Relaxed surfaces of Co2MnGe (Fm-3m)

Miller indices refer to the conventional cell with roughly a = 5.7 Å. A slab's termination, or an adsorbate's site, needn't be the most stable one. Unless it was free, the lattice is the bulk crystal's, which may come from another functional.

A (110) slab (12 Co, 6 Ge and 6 Mn atoms, net moment 33 μB), relaxed in r2SCAN:
24
Lattice="4.0201 0 0 0 5.6853 0 0 0 24.3303" pbc="T T F"
Mn 0 0 7.119
Co 2.01 1.482 7.139
Co 2.01 4.203 7.139
Ge 0 2.843 7.159
Ge 2.01 0 9.119
Co 0 1.416 9.16
Mn 2.01 2.843 9.158
Co 0 4.269 9.16
Mn 0 0 11.167
Co 2.01 1.416 11.161
Ge 0 2.843 11.158
Co 2.01 4.27 11.161
Ge 2.01 0 13.172
Co 0 1.427 13.17
Mn 2.01 2.843 13.163
Co 0 4.258 13.17
Mn 0 0 15.172
Co 2.01 1.427 15.17
Ge 0 2.843 15.211
Co 2.01 4.259 15.17
Ge 2.01 0 17.171
Co 0 1.361 17.192
Mn 2.01 2.843 17.211
Co 0 4.325 17.192
